Relaxed crystal structures

Al2VO4 (P21/m), relaxed in r2SCAN+U:
{"group": "P2_1/m", "cell": {"a": 5.854, "b": 5.723, "c": 8.017, "beta": 92.72}, "sites": [["V", "2a", 0, 0, 0], ["V", "2e", 0.2344, 0.25, 0.2381], ["Al", "2d", 0.5, 0, 0.5], ["Al", "2e", 0.741, 0.25, 0.2494], ["Al", "2e", 1.0167, 0.25, 0.6141], ["Al", "2e", 0.4966, 0.25, 0.8687], ["O", "4f", 0.9687, 0.0124, 0.2691], ["O", "4f", 0.5067, 0.0083, 0.2649], ["O", "2e", 0.2548, 0.25, 0.9838], ["O", "2e", 0.7339, 0.25, 0.0157], ["O", "2e", 0.2797, 0.25, 0.4996], ["O", "2e", 0.7298, 0.25, 0.4991]]}

Al2VO4 (Pmmn), relaxed in r2SCAN+U:
{"group": "Pmmn", "origin": 2, "cell": {"a": 11.607, "b": 5.762, "c": 8.025}, "sites": [["V", "4c", 0, 0, 0], ["V", "4f", 0.1237, 0.25, 0.2311], ["Al", "4f", 0.8751, 0.25, 0.259], ["Al", "4e", 0.25, -0.0005, 0.4848], ["Al", "4f", 0.0058, 0.25, 0.6157], ["Al", "2a", 0.25, 0.25, 0.8481], ["Al", "2b", 0.25, 0.75, 0.1116], ["O", "8g", 0.9874, 0.012, 0.269], ["O", "4e", 0.25, 0.9879, 0.2537], ["O", "4e", 0.25, 0.9777, 0.7217], ["O", "4f", 0.1286, 0.25, 0.9731], ["O", "4f", 0.8689, 0.25, 0.0271], ["O", "4f", 0.1396, 0.25, 0.4955], ["O", "4f", 0.8658, 0.25, 0.5023]]}

Al2VO4 (Pmmn), relaxed in HSE06:
{"group": "Pmmn", "origin": 2, "cell": {"a": 11.578, "b": 5.752, "c": 8.006}, "sites": [["V", "4c", 0, 0, 0], ["V", "4f", 0.1233, 0.25, 0.2307], ["Al", "4f", 0.8752, 0.25, 0.2589], ["Al", "4e", 0.25, -0.0004, 0.4846], ["Al", "4f", 0.0059, 0.25, 0.6158], ["Al", "2a", 0.25, 0.25, 0.8484], ["Al", "2b", 0.25, 0.75, 0.1116], ["O", "8g", 0.9876, 0.0121, 0.2687], ["O", "4e", 0.25, 0.9888, 0.2533], ["O", "4e", 0.25, 0.9778, 0.7218], ["O", "4f", 0.1283, 0.25, 0.9732], ["O", "4f", 0.8693, 0.25, 0.0268], ["O", "4f", 0.1395, 0.25, 0.495], ["O", "4f", 0.8658, 0.25, 0.5025]]}

Al2VO4 (Cmcm), relaxed in r2SCAN+U:
{"group": "Cmcm", "cell": {"a": 11.628, "b": 16.134, "c": 5.728}, "sites": [["V", "8d", 0.25, 0.25, 0], ["V", "8g", 0.1251, 0.8701, 0.25], ["Al", "4a", 0, 0, 0], ["Al", "4b", 0, 0.5, 0], ["Al", "8g", 0.3744, 0.8756, 0.25], ["Al", "8g", 0.2511, 0.0582, 0.25], ["Al", "4c", 0, 0.1893, 0.25], ["Al", "4c", 0, 0.6802, 0.25], ["O", "16h", 0.2641, 0.8835, 0.0107], ["O", "8f", 0, 0.8815, 0.9893], ["O", "8f", 0, 0.385, 0.0185], ["O", "8g", 0.1212, 0.7413, 0.25], ["O", "8g", 0.3824, 0.7607, 0.25], ["O", "8g", 0.115, 0.0014, 0.25], ["O", "8g", 0.3881, 0.9972, 0.25]]}

Al2VO4 (C2/m), relaxed in r2SCAN+U:
{"group": "C2/m", "cell": {"a": 9.905, "b": 5.651, "c": 10.184, "beta": 108.93}, "sites": [["V", "2a", 0, 0, 0], ["V", "4e", 0.25, 0.25, 0], ["V", "2d", 0, 0.5, 0.5], ["Al", "4f", 0.25, 0.25, 0.5], ["Al", "4i", 0.25, 0, 0.2496], ["Al", "4i", 0.9333, 0, 0.3145], ["Al", "4i", 0.5683, 0, 0.1999], ["O", "8j", 0.1343, 0.2399, 0.1448], ["O", "8j", 0.3597, 0.245, 0.3775], ["O", "4i", 0.3783, 0, 0.1493], ["O", "4i", 0.8798, 0, 0.1356], ["O", "4i", 0.1339, 0, 0.3867], ["O", "4i", 0.6416, 0, 0.39]]}

Al2VO4 (P-3m1), relaxed in r2SCAN+U:
{"group": "P-3m1", "cell": {"a": 5.658, "c": 14.621}, "sites": [["V", "6i", 0.1663, 0.8337, 0.331], ["Al", "3e", 0.5, 0, 0], ["Al", "1b", 0, 0, 0.5], ["Al", "2d", "1/3", "2/3", 0.1676], ["Al", "2c", 0, 0, 0.1215], ["Al", "2d", "1/3", "2/3", 0.7995], ["Al", "2d", "1/3", "2/3", 0.5363], ["O", "6i", 0.1764, 0.8236, 0.0726], ["O", "6i", 0.4939, 0.5061, 0.2285], ["O", "6i", 0.8395, 0.1605, 0.4227], ["O", "2c", 0, 0, 0.2371], ["O", "2d", "1/3", "2/3", 0.9308], ["O", "2d", "1/3", "2/3", 0.4162]]}

Al2VO4 (Pbcm), relaxed in r2SCAN+U:
{"group": "Pbcm", "cell": {"a": 5.856, "b": 15.995, "c": 5.728}, "sites": [["V", "4a", 0, 0, 0], ["V", "4d", 0.2201, 0.1208, 0.25], ["Al", "4c", 0.469, 0.25, 0], ["Al", "4d", 0.7253, 0.1244, 0.25], ["Al", "4d", 0.9648, 0.3075, 0.25], ["Al", "4d", 0.5048, 0.9346, 0.25], ["O", "8e", 0.9522, 0.1342, 0.012], ["O", "8e", 0.4914, 0.1324, 0.0074], ["O", "4d", 0.2565, 0.9932, 0.25], ["O", "4d", 0.7336, 0.0076, 0.25], ["O", "4d", 0.2457, 0.2547, 0.25], ["O", "4d", 0.6963, 0.2455, 0.25]]}

Al2VO4 (Pma2), relaxed in r2SCAN+U:
{"group": "Pma2", "cell": {"a": 5.729, "b": 7.991, "c": 5.858}, "sites": [["V", "2a", 0, 0, 0.015], ["V", "2c", 0.25, 0.2383, 0.2452], ["Al", "2b", 0, 0.5, 0.498], ["Al", "2c", 0.25, 0.2494, 0.7503], ["Al", "2c", 0.25, 0.6154, 0.9949], ["Al", "2c", 0.25, 0.8678, 0.5195], ["O", "4d", 0.0109, 0.2668, 0.9765], ["O", "4d", 0.0081, 0.2654, 0.5209], ["O", "2c", 0.25, 0.9794, 0.2672], ["O", "2c", 0.25, 0.0157, 0.7466], ["O", "2c", 0.25, 0.5081, 0.2739], ["O", "2c", 0.25, 0.4919, 0.7255]]}

Al2VO4 (Cmcm), relaxed in r2SCAN+U:
{"group": "Cmcm", "cell": {"a": 11.622, "b": 16.096, "c": 5.755}, "sites": [["V", "8e", 0.2464, 0, 0], ["V", "8g", 0.1269, 0.1197, 0.25], ["Al", "8f", 0, 0.2497, 0.0031], ["Al", "8g", 0.3744, 0.1243, 0.25], ["Al", "8g", 0.2469, 0.3085, 0.25], ["Al", "4c", 0, 0.93, 0.25], ["Al", "4c", 0, 0.4377, 0.25], ["O", "16h", 0.2639, 0.1324, 0.0092], ["O", "8f", 0, 0.1366, 0.9944], ["O", "8f", 0, 0.6307, 0.0168], ["O", "8g", 0.1217, 0.9912, 0.25], ["O", "8g", 0.382, 0.0077, 0.25], ["O", "8g", 0.1114, 0.2523, 0.25], ["O", "8g", 0.3845, 0.2455, 0.25]]}
